Relaxed surfaces of CaNi2Ge (P63/mmc)

Miller indices refer to the conventional cell with roughly a = 4.0 Å, c = 9.9 Å. A slab's termination, or an adsorbate's site, needn't be the most stable one. Unless it was free, the lattice is the bulk crystal's, which may come from another functional.

A (0001) slab (4 Ca, 4 Ge and 8 Ni atoms), relaxed in r2SCAN with the first 8 atoms held:
16
Lattice="4.0546 0 0 -2.0273 3.5114 0 0 0 32.5096" pbc="T T F"
Ni 0 2.341 12.402
Ge 0 0 12.77
Ni 2.027 1.17 13.137
Ca 0 2.341 15.216
Ni 2.027 1.17 17.294
Ge 0 0 17.662
Ni 0 2.341 18.029
Ca 2.027 1.17 20.108
Ni 2.027 1.17 7.595
Ge 0 0 7.829
Ni 0 2.341 8.177
Ca 2.027 1.17 10.292
Ni 0 2.341 22.126
Ge 0 0 22.538
Ni 2.027 1.17 22.984
Ca 0 2.341 24.823

A (0001) slab (8 Ca, 8 Ge and 16 Ni atoms), relaxed in r2SCAN:
32
Lattice="4.0546 0 0 0 7.0228 0 0 0 34.5879" pbc="T T F"
Ca 2.027 1.165 7.857
Ni 0 2.309 9.555
Ni 2.027 5.872 9.7
Ge 0 0.004 9.993
Ge 2.027 3.498 9.955
Ni 0 4.667 10.168
Ni 2.027 1.176 10.477
Ca 0 2.39 12.412
Ca 2.027 5.815 12.429
Ni 2.027 1.176 14.451
Ni 0 4.687 14.512
Ge 0 0.007 14.839
Ge 2.027 3.512 14.859
Ni 0 2.34 15.222
Ni 2.027 5.858 15.226
Ca 2.027 1.174 17.278
Ca 0 4.685 17.31
Ni 0 2.346 19.362
Ni 2.027 5.851 19.366
Ge 0 0 19.729
Ge 2.027 3.518 19.749
Ni 2.027 1.175 20.076
Ni 0 4.687 20.137
Ca 0 2.303 22.159
Ca 2.027 5.902 22.176
Ni 0 4.688 24.111
Ni 2.027 1.155 24.42
Ge 2.027 3.515 24.595
Ge 0 7.009 24.633
Ni 0 2.361 24.888
Ni 2.027 5.821 25.032
Ca 0 4.676 26.73
